Relaxed structures: P-62m TaN(11-20) on Fm-3m CaTe(100)

3 cells of TaN(11-20) on 4 of CaTe(100), with [1-100] along [011]; the film is strained by +3.2% and +0.0% in the plane and −0.8% along its normal. The learned potential PET-MAD placed the film on the substrate, for up to three pairs of terminations. DFT then relaxed up to 6 Å on each side of the interface, with the rest of the substrate held and the rest of the film rigid, and the same atoms of each slab alone.

The interface (24 Ca, 45 N, 45 Ta and 24 Te atoms), relaxed in r2SCAN+rVV10:
138
Lattice="8.994 0 0 0 8.994 0 0 0 43.2" pbc="T T F"
Te 0.003 -0.001 6.768
Te 4.5 -0.001 6.768
Te 0.003 4.496 6.768
Te 4.5 4.496 6.768
Ca 2.253 2.248 6.933
Ca 6.75 2.248 6.933
Ca 2.253 6.745 6.933
Ca 6.75 6.745 6.933
Ca 0.007 0.003 9.973
Ca 4.504 0.003 9.973
Te 2.251 2.25 10.025
Te 6.748 2.25 10.025
Ca 0.007 4.5 9.973
Ca 4.504 4.5 9.973
Te 2.251 6.747 10.025
Te 6.748 6.747 10.025
Te 0 0 13.178
Te 4.497 0 13.178
Ca 2.248 2.248 13.178
Ca 6.745 2.248 13.178
Te 0 4.497 13.178
Te 4.497 4.497 13.178
Ca 2.248 6.745 13.178
Ca 6.745 6.745 13.178
Ca 0 0 16.358
Ca 4.497 0 16.358
Te 2.248 2.248 16.358
Te 6.745 2.248 16.358
Ca 0 4.497 16.358
Ca 4.497 4.497 16.358
Te 2.248 6.745 16.358
Te 6.745 6.745 16.358
Ca 2.248 2.239 19.513
Ca 6.745 2.247 19.515
Te 0.023 4.497 19.494
Te 4.473 4.497 19.493
Ca 6.745 6.746 19.515
Ca 2.248 6.755 19.513
Te 0.016 0 19.6
Te 4.48 0 19.599
Te 6.744 2.273 22.625
Te 6.744 6.72 22.626
Ca 4.551 4.497 22.651
Ca 8.939 4.497 22.654
Te 2.249 2.332 22.771
Te 2.249 6.661 22.772
Ca 0.069 0 22.907
Ca 4.427 0 22.905
N 0.412 4.498 25.03
N 4.09 4.502 25.028
N 0.383 1.431 25.111
N 4.12 1.435 25.11
N 0.383 7.566 25.11
N 4.119 7.57 25.11
N 6.749 4.5 25.57
N 6.748 1.476 25.702
N 6.748 7.526 25.7
Ta 2.249 1.52 25.877
Ta 2.251 4.501 25.855
Ta 2.249 7.481 25.877
Ta 5.213 2.991 25.955
Ta 8.282 2.985 25.959
Ta 5.213 6.016 25.954
Ta 8.282 6.01 25.958
Ta 5.224 0.006 26.091
Ta 8.271 0.001 26.093
N 4.935 1.528 27.635
N 8.56 1.519 27.636
N 4.946 4.505 27.58
N 8.548 4.496 27.581
N 4.935 7.483 27.635
N 8.56 7.472 27.636
N 2.251 1.513 27.945
N 2.25 4.501 27.925
N 2.251 7.488 27.945
Ta 6.747 1.522 28.54
Ta 6.747 4.5 28.528
Ta 6.747 7.477 28.54
Ta 3.721 0.011 28.582
Ta 0.767 2.999 28.557
Ta 3.733 3.012 28.555
Ta 0.766 5.989 28.557
Ta 3.733 6.003 28.555
Ta 0.779 8.991 28.582
N 0.495 1.486 30.13
N 4.007 1.52 30.13
N 0.495 4.484 30.13
N 4.007 4.518 30.13
N 0.495 7.482 30.13
N 4.007 7.516 30.13
N 6.748 1.501 30.593
N 6.748 4.499 30.593
N 6.748 7.497 30.593
Ta 5.247 0.004 31.14
Ta 8.248 0.004 31.138
Ta 2.25 1.503 31.142
Ta 5.247 3.002 31.14
Ta 8.248 3.002 31.138
Ta 2.25 4.501 31.142
Ta 5.247 6 31.14
Ta 8.248 6 31.138
Ta 2.25 7.499 31.142
N 5.023 1.5 32.733
N 8.479 1.5 32.739
N 5.023 4.498 32.733
N 8.479 4.498 32.739
N 5.023 7.496 32.733
N 8.479 7.496 32.739
N 2.258 1.501 33.131
N 2.258 4.499 33.131
N 2.258 7.497 33.131
Ta 0.766 0.002 33.68
Ta 3.742 0.004 33.7
Ta 0.766 3 33.68
Ta 3.742 3.002 33.7
Ta 0.766 5.998 33.68
Ta 3.742 6 33.7
Ta 6.737 1.496 33.831
Ta 6.737 4.495 33.831
Ta 6.737 7.492 33.831
N 0.672 1.501 35.268
N 3.872 1.504 35.315
N 0.672 4.499 35.268
N 3.872 4.502 35.315
N 0.672 7.497 35.268
N 3.872 7.5 35.315
Ta 5.37 0.008 35.964
Ta 5.37 3.006 35.964
Ta 5.37 6.004 35.964
Ta 8.292 0.005 36.106
Ta 8.292 3.003 36.106
Ta 8.292 6.001 36.106
N 6.848 1.507 36.227
N 6.848 4.505 36.227
N 6.848 7.503 36.227
Ta 2.247 1.499 36.448
Ta 2.247 4.497 36.448
Ta 2.247 7.495 36.448

The strained slab of P-62m TaN(11-20) alone (45 N and 45 Ta atoms), relaxed in r2SCAN+rVV10:
90
Lattice="8.994 0 0 0 8.994 0 0 0 25.6" pbc="T T F"
N 0.5 1.502 7.132
N 4.003 1.506 7.13
N 0.5 4.5 7.132
N 4.003 4.504 7.13
N 0.5 7.497 7.132
N 4.003 7.502 7.13
N 6.748 1.504 7.505
N 6.747 4.502 7.505
N 6.747 7.5 7.505
Ta 5.211 0.009 7.947
Ta 8.284 0.003 7.946
Ta 5.211 3.007 7.947
Ta 8.284 3.001 7.946
Ta 5.211 6.005 7.947
Ta 8.284 5.999 7.946
Ta 2.252 1.504 7.996
Ta 2.252 4.502 7.996
Ta 2.252 7.5 7.996
N 4.973 1.508 9.608
N 8.521 1.499 9.608
N 4.973 4.506 9.608
N 8.521 4.497 9.608
N 4.973 7.504 9.608
N 8.521 7.495 9.608
N 2.249 1.504 10.042
N 2.249 4.502 10.042
N 2.249 7.5 10.042
Ta 3.749 0.012 10.587
Ta 6.748 1.503 10.569
Ta 0.747 2.996 10.59
Ta 3.749 3.01 10.587
Ta 6.748 4.501 10.569
Ta 0.747 5.994 10.59
Ta 3.749 6.008 10.587
Ta 6.748 7.499 10.569
Ta 0.747 8.992 10.59
N 0.493 1.487 12.154
N 4.005 1.521 12.154
N 0.493 4.485 12.154
N 4.005 4.519 12.154
N 0.493 7.483 12.154
N 4.005 7.517 12.154
N 6.747 1.503 12.617
N 6.747 4.501 12.617
N 6.747 7.499 12.617
Ta 5.245 0.005 13.164
Ta 8.246 0.006 13.162
Ta 2.248 1.505 13.166
Ta 5.245 3.003 13.164
Ta 8.246 3.004 13.162
Ta 2.248 4.503 13.166
Ta 5.245 6.001 13.164
Ta 8.246 6.002 13.162
Ta 2.248 7.501 13.166
N 5.021 1.501 14.757
N 8.477 1.502 14.763
N 5.021 4.499 14.757
N 8.477 4.5 14.763
N 5.021 7.497 14.757
N 8.477 7.497 14.763
N 2.256 1.503 15.155
N 2.256 4.501 15.155
N 2.256 7.499 15.155
Ta 0.764 0.003 15.704
Ta 3.74 0.005 15.723
Ta 0.764 3.001 15.704
Ta 3.74 3.003 15.723
Ta 0.764 5.999 15.704
Ta 3.74 6.001 15.723
Ta 6.735 1.498 15.855
Ta 6.735 4.496 15.855
Ta 6.735 7.494 15.855
N 0.67 1.502 17.292
N 3.87 1.505 17.339
N 0.67 4.5 17.292
N 3.87 4.503 17.339
N 0.67 7.498 17.292
N 3.87 7.501 17.339
Ta 5.368 0.009 17.988
Ta 5.368 3.007 17.988
Ta 5.368 6.005 17.988
Ta 8.29 0.006 18.13
Ta 8.29 3.004 18.13
Ta 8.29 6.002 18.13
N 6.846 1.508 18.251
N 6.846 4.506 18.251
N 6.846 7.504 18.251
Ta 2.245 1.5 18.472
Ta 2.245 4.498 18.472
Ta 2.245 7.496 18.472
